Relaxed structures from a DFT study of cyclo[CH(CH3)CH2CH2CH2CH2] adsorbed on Ir(211)

They can include metastable forms and reference structures, such as a clean host or a free molecule. Learned potentials proposed many of the starting structures, and made any amorphous part.

A slab (C6H12Ir72), relaxed in rev-vdW-DF2 with the first 36 atoms held:
90
Lattice="10.5678 0 0 -2.1136 10.3543 0 0 0 27.5" pbc="T T F"
Ir 9.511 0.863 6
Ir 7.397 2.589 6
Ir 5.284 4.314 6
Ir 3.17 6.04 6
Ir 1.057 7.766 6
Ir -1.057 9.492 6
Ir 3.523 0 6.788
Ir 1.409 1.726 6.788
Ir -0.705 3.451 6.788
Ir 7.75 5.177 6.788
Ir 5.636 6.903 6.788
Ir 3.523 8.629 6.788
Ir 5.988 0.863 7.575
Ir 3.875 2.589 7.575
Ir 1.761 4.314 7.575
Ir -0.352 6.04 7.575
Ir 8.102 7.766 7.575
Ir 5.988 9.492 7.575
Ir 0 0 8.363
Ir 8.454 1.726 8.363
Ir 6.341 3.451 8.363
Ir 4.227 5.177 8.363
Ir 2.114 6.903 8.363
Ir 0 8.629 8.363
Ir 2.466 0.863 9.151
Ir 0.352 2.589 9.151
Ir 8.806 4.314 9.151
Ir 6.693 6.04 9.151
Ir 4.579 7.766 9.151
Ir 2.466 9.492 9.151
Ir 7.045 0 9.938
Ir 4.932 1.726 9.938
Ir 2.818 3.451 9.938
Ir 0.705 5.177 9.938
Ir -1.409 6.903 9.938
Ir 7.045 8.629 9.938
Ir 9.495 0.845 10.719
Ir 7.383 2.571 10.718
Ir 5.269 4.296 10.719
Ir 3.155 6.022 10.719
Ir 1.042 7.747 10.719
Ir -1.072 9.473 10.719
Ir 1.388 1.7 11.453
Ir 9.843 3.426 11.453
Ir 7.728 5.151 11.455
Ir 5.614 6.876 11.455
Ir 3.501 8.603 11.453
Ir 1.388 10.328 11.454
Ir 5.995 0.869 12.252
Ir 3.88 2.595 12.253
Ir 1.766 4.322 12.253
Ir -0.356 6.053 12.264
Ir 8.104 7.768 12.267
Ir 6 9.489 12.263
Ir 0.005 0.003 13.143
Ir 0.002 8.634 13.148
Ir 8.454 1.724 13.154
Ir 6.339 3.451 13.152
Ir 4.226 5.176 13.153
Ir 2.112 6.902 13.152
Ir 2.456 0.853 13.776
Ir 0.342 2.571 13.775
Ir 8.796 4.291 13.774
Ir 6.678 6.023 13.776
Ir 4.56 7.75 13.775
Ir 2.452 9.478 13.775
Ir 4.872 1.651 14.499
Ir 2.757 3.378 14.5
Ir 0.652 5.093 14.497
Ir 9.122 6.824 14.506
Ir 6.986 8.581 14.503
Ir 4.857 10.287 14.495
H 7.305 8.915 16.369
H 9.067 6.924 16.544
H 7.048 5.845 17.03
H 5.501 7.638 17.416
H -1.09 9.138 17.437
H 7.887 0.129 17.537
H 9.56 0.733 17.521
C 7.281 8.922 17.531
C 8.776 7.048 17.641
C 7.353 6.491 17.868
C 8.702 8.544 17.942
C 6.79 10.301 17.92
C 6.434 7.732 17.99
H -0.999 6.511 18.181
H 7.314 5.874 18.777
H 8.876 0.039 19.018
H 6.153 7.904 19.044
H -1.764 8.715 19.031

A slab (C6H12Ir72), relaxed in rev-vdW-DF2 with the first 36 atoms held:
90
Lattice="10.5678 0 0 -2.1136 10.3543 0 0 0 27.5" pbc="T T F"
Ir 9.511 0.863 6
Ir 7.397 2.589 6
Ir 5.284 4.314 6
Ir 3.17 6.04 6
Ir 1.057 7.766 6
Ir -1.057 9.492 6
Ir 3.523 0 6.788
Ir 1.409 1.726 6.788
Ir -0.705 3.451 6.788
Ir 7.75 5.177 6.788
Ir 5.636 6.903 6.788
Ir 3.523 8.629 6.788
Ir 5.988 0.863 7.575
Ir 3.875 2.589 7.575
Ir 1.761 4.314 7.575
Ir -0.352 6.04 7.575
Ir 8.102 7.766 7.575
Ir 5.988 9.492 7.575
Ir 0 0 8.363
Ir 8.454 1.726 8.363
Ir 6.341 3.451 8.363
Ir 4.227 5.177 8.363
Ir 2.114 6.903 8.363
Ir 0 8.629 8.363
Ir 2.466 0.863 9.151
Ir 0.352 2.589 9.151
Ir 8.806 4.314 9.151
Ir 6.693 6.04 9.151
Ir 4.579 7.766 9.151
Ir 2.466 9.492 9.151
Ir 7.045 0 9.938
Ir 4.932 1.726 9.938
Ir 2.818 3.451 9.938
Ir 0.705 5.177 9.938
Ir -1.409 6.903 9.938
Ir 7.045 8.629 9.938
Ir 9.493 0.846 10.716
Ir 7.382 2.571 10.718
Ir 5.269 4.296 10.72
Ir 3.155 6.022 10.719
Ir 1.044 7.746 10.718
Ir -1.071 9.472 10.717
Ir 1.387 1.698 11.454
Ir 9.841 3.427 11.454
Ir 7.728 5.151 11.456
Ir 5.615 6.876 11.455
Ir 3.502 8.603 11.455
Ir 1.388 10.328 11.455
Ir 5.995 0.869 12.254
Ir 3.88 2.595 12.253
Ir 1.766 4.322 12.253
Ir -0.355 6.051 12.262
Ir 8.107 7.768 12.264
Ir 5.998 9.492 12.259
Ir 0.001 0.003 13.125
Ir 0.002 8.631 13.144
Ir 8.453 1.726 13.155
Ir 6.339 3.453 13.151
Ir 4.227 5.176 13.153
Ir 2.114 6.903 13.154
Ir 2.456 0.852 13.779
Ir 0.342 2.573 13.776
Ir 8.796 4.292 13.775
Ir 6.678 6.027 13.778
Ir 4.568 7.752 13.775
Ir 2.451 9.479 13.777
Ir 4.872 1.651 14.5
Ir 2.757 3.379 14.499
Ir 0.651 5.093 14.497
Ir 9.119 6.827 14.508
Ir 6.985 8.581 14.511
Ir 4.862 10.285 14.497
H 1.308 0.165 16.215
H 7.789 9.271 16.18
H -1.297 7.139 16.514
H 0.595 8.619 16.586
H 9.219 1.117 17.096
C -1.011 10.026 17.183
C 8.097 9.549 17.265
C -0.124 8.775 17.405
C -1.104 7.6 17.544
C 9.206 0.226 17.742
H 6.069 10.176 17.744
H 7.274 7.592 17.883
H 1.279 0.434 17.96
C 8.161 8.226 18.03
H -0.733 6.76 18.147
H 0.462 8.875 18.331
H 9.453 0.544 18.769
H 8.244 8.446 19.112

A slab (C6H12Ir72), relaxed in rev-vdW-DF2 with the first 36 atoms held:
90
Lattice="10.5678 0 0 -2.1136 10.3543 0 0 0 27.5" pbc="T T F"
Ir 9.511 0.863 6
Ir 7.397 2.589 6
Ir 5.284 4.314 6
Ir 3.17 6.04 6
Ir 1.057 7.766 6
Ir -1.057 9.492 6
Ir 3.523 0 6.788
Ir 1.409 1.726 6.788
Ir -0.705 3.451 6.788
Ir 7.75 5.177 6.788
Ir 5.636 6.903 6.788
Ir 3.523 8.629 6.788
Ir 5.988 0.863 7.575
Ir 3.875 2.589 7.575
Ir 1.761 4.314 7.575
Ir -0.352 6.04 7.575
Ir 8.102 7.766 7.575
Ir 5.988 9.492 7.575
Ir 0 0 8.363
Ir 8.454 1.726 8.363
Ir 6.341 3.451 8.363
Ir 4.227 5.177 8.363
Ir 2.114 6.903 8.363
Ir 0 8.629 8.363
Ir 2.466 0.863 9.151
Ir 0.352 2.589 9.151
Ir 8.806 4.314 9.151
Ir 6.693 6.04 9.151
Ir 4.579 7.766 9.151
Ir 2.466 9.492 9.151
Ir 7.045 0 9.938
Ir 4.932 1.726 9.938
Ir 2.818 3.451 9.938
Ir 0.705 5.177 9.938
Ir -1.409 6.903 9.938
Ir 7.045 8.629 9.938
Ir 9.496 0.845 10.718
Ir 7.384 2.57 10.717
Ir 5.269 4.296 10.719
Ir 3.155 6.023 10.717
Ir 1.042 7.747 10.718
Ir -1.073 9.472 10.721
Ir 1.387 1.699 11.453
Ir 9.843 3.424 11.451
Ir 7.726 5.151 11.459
Ir 5.615 6.875 11.459
Ir 3.5 8.604 11.451
Ir 1.388 10.328 11.453
Ir 5.994 0.868 12.253
Ir 3.879 2.594 12.253
Ir 1.765 4.321 12.253
Ir -0.353 6.048 12.259
Ir 8.106 7.771 12.267
Ir 5.997 9.492 12.259
Ir 0.004 0.003 13.144
Ir 6.34 3.444 13.142
Ir 4.22 5.175 13.142
Ir 0.002 8.633 13.144
Ir 8.454 1.723 13.153
Ir 2.111 6.902 13.152
Ir 2.456 0.851 13.776
Ir 0.339 2.574 13.775
Ir 8.799 4.291 13.774
Ir 6.677 6.02 13.786
Ir 4.558 7.754 13.774
Ir 2.454 9.476 13.775
Ir 4.875 1.648 14.499
Ir 2.754 3.38 14.499
Ir 0.651 5.096 14.5
Ir 9.121 6.825 14.502
Ir 6.976 8.576 14.502
Ir 4.862 10.286 14.5
H 6.255 5.51 15.915
H 8.785 6.788 16.549
H 6.983 8.239 16.54
H 5.622 3.309 16.884
H 4.238 4.428 16.886
H 8.193 4.516 17.015
C 6.173 5.405 17.039
H 4.882 7.196 17.025
C 5.237 4.247 17.32
C 8.189 6.67 17.514
C 6.993 7.638 17.511
C 7.599 5.254 17.578
C 5.731 6.767 17.582
H 8.928 6.883 18.299
H 7.048 8.413 18.288
H 5.116 4.095 18.406
H 7.552 4.912 18.628
H 5.413 6.649 18.634

A slab (C6H12Ir72), relaxed in rev-vdW-DF2 with the first 36 atoms held:
90
Lattice="10.5678 0 0 -2.1136 10.3543 0 0 0 27.5" pbc="T T F"
Ir 9.511 0.863 6
Ir 7.397 2.589 6
Ir 5.284 4.314 6
Ir 3.17 6.04 6
Ir 1.057 7.766 6
Ir -1.057 9.492 6
Ir 3.523 0 6.788
Ir 1.409 1.726 6.788
Ir -0.705 3.451 6.788
Ir 7.75 5.177 6.788
Ir 5.636 6.903 6.788
Ir 3.523 8.629 6.788
Ir 5.988 0.863 7.575
Ir 3.875 2.589 7.575
Ir 1.761 4.314 7.575
Ir -0.352 6.04 7.575
Ir 8.102 7.766 7.575
Ir 5.988 9.492 7.575
Ir 0 0 8.363
Ir 8.454 1.726 8.363
Ir 6.341 3.451 8.363
Ir 4.227 5.177 8.363
Ir 2.114 6.903 8.363
Ir 0 8.629 8.363
Ir 2.466 0.863 9.151
Ir 0.352 2.589 9.151
Ir 8.806 4.314 9.151
Ir 6.693 6.04 9.151
Ir 4.579 7.766 9.151
Ir 2.466 9.492 9.151
Ir 7.045 0 9.938
Ir 4.932 1.726 9.938
Ir 2.818 3.451 9.938
Ir 0.705 5.177 9.938
Ir -1.409 6.903 9.938
Ir 7.045 8.629 9.938
Ir 9.495 0.844 10.718
Ir 7.381 2.571 10.718
Ir 5.269 4.296 10.719
Ir 3.156 6.022 10.72
Ir 1.042 7.747 10.719
Ir -1.07 9.471 10.717
Ir 1.387 1.699 11.454
Ir 9.842 3.426 11.454
Ir 7.728 5.151 11.454
Ir 5.614 6.876 11.455
Ir 3.501 8.602 11.456
Ir 1.389 10.328 11.454
Ir 5.999 0.862 12.262
Ir 3.881 2.595 12.253
Ir 1.767 4.321 12.253
Ir -0.347 6.048 12.253
Ir 8.1 7.775 12.26
Ir 5.99 9.495 12.264
Ir 0.002 0.002 13.132
Ir 8.456 1.728 13.144
Ir 6.34 3.451 13.154
Ir 4.226 5.176 13.153
Ir 2.114 6.901 13.152
Ir 0 8.628 13.155
Ir 2.451 0.85 13.776
Ir 0.343 2.577 13.777
Ir 8.797 4.296 13.777
Ir 6.681 6.023 13.775
Ir 4.568 7.748 13.778
Ir 2.447 9.477 13.775
Ir 4.859 1.656 14.497
Ir 2.759 3.376 14.499
Ir 0.643 5.103 14.5
Ir 9.105 6.819 14.496
Ir 7.01 8.559 14.508
Ir 4.866 10.301 14.508
H 7.476 9.319 16.249
H 0.088 1.051 16.343
H 7.292 0.19 16.499
H 8.572 2.207 16.55
H -0.87 8.851 17.241
C 10.121 0.797 17.274
C 7.684 9.65 17.344
C 8.769 1.544 17.406
C 7.703 0.444 17.537
H 8.489 7.694 17.851
H 5.806 8.624 17.898
C -1.777 8.752 17.858
H 6.812 0.732 18.113
H 0.233 1.054 18.105
C 6.335 9.575 18.058
H 8.76 2.176 18.308
H -1.517 9.03 18.893
H 6.506 9.688 19.146

A slab (C6H12Ir72), relaxed in rev-vdW-DF2 with the first 36 atoms held:
90
Lattice="10.5678 0 0 -2.1136 10.3543 0 0 0 27.5" pbc="T T F"
Ir 9.511 0.863 6
Ir 7.397 2.589 6
Ir 5.284 4.314 6
Ir 3.17 6.04 6
Ir 1.057 7.766 6
Ir -1.057 9.492 6
Ir 3.523 0 6.788
Ir 1.409 1.726 6.788
Ir -0.705 3.451 6.788
Ir 7.75 5.177 6.788
Ir 5.636 6.903 6.788
Ir 3.523 8.629 6.788
Ir 5.988 0.863 7.575
Ir 3.875 2.589 7.575
Ir 1.761 4.314 7.575
Ir -0.352 6.04 7.575
Ir 8.102 7.766 7.575
Ir 5.988 9.492 7.575
Ir 0 0 8.363
Ir 8.454 1.726 8.363
Ir 6.341 3.451 8.363
Ir 4.227 5.177 8.363
Ir 2.114 6.903 8.363
Ir 0 8.629 8.363
Ir 2.466 0.863 9.151
Ir 0.352 2.589 9.151
Ir 8.806 4.314 9.151
Ir 6.693 6.04 9.151
Ir 4.579 7.766 9.151
Ir 2.466 9.492 9.151
Ir 7.045 0 9.938
Ir 4.932 1.726 9.938
Ir 2.818 3.451 9.938
Ir 0.705 5.177 9.938
Ir -1.409 6.903 9.938
Ir 7.045 8.629 9.938
Ir 9.494 0.846 10.716
Ir 7.382 2.571 10.718
Ir 5.269 4.296 10.72
Ir 3.156 6.022 10.719
Ir 1.043 7.745 10.717
Ir -1.072 9.472 10.716
Ir 1.387 1.699 11.455
Ir 9.842 3.426 11.454
Ir 7.728 5.151 11.456
Ir 5.615 6.876 11.455
Ir 3.502 8.603 11.455
Ir 1.388 10.328 11.455
Ir 5.994 0.87 12.253
Ir 3.88 2.595 12.253
Ir 1.767 4.322 12.254
Ir -0.354 6.051 12.26
Ir 8.105 7.77 12.262
Ir 5.999 9.493 12.259
Ir 0.003 0.002 13.129
Ir 0.002 8.631 13.139
Ir 8.453 1.726 13.152
Ir 6.339 3.453 13.153
Ir 4.228 5.176 13.153
Ir 2.115 6.902 13.153
Ir 2.456 0.851 13.779
Ir 0.343 2.572 13.778
Ir 8.796 4.296 13.776
Ir 6.682 6.028 13.778
Ir 4.566 7.751 13.775
Ir 2.451 9.478 13.776
Ir 4.872 1.65 14.5
Ir 2.757 3.378 14.5
Ir 0.649 5.094 14.497
Ir 9.122 6.831 14.51
Ir 6.983 8.577 14.513
Ir 4.859 10.284 14.497
H 7.627 9.346 16.197
H -0.987 7.536 16.37
H -0.564 9.919 16.414
H 10.026 1.43 16.57
C 7.965 9.72 17.246
H 8.497 0.858 17.279
C -1.094 9.499 17.286
C 9.594 0.796 17.361
C -0.952 7.986 17.421
H 7.92 6.632 17.759
H 0.016 7.65 17.817
H 6.373 8.444 18.067
C 8.387 7.509 18.23
H -0.692 9.999 18.188
H 9.89 1.214 18.338
C 7.418 8.719 18.268
H 8.683 7.205 19.245
H 7.441 9.201 19.261
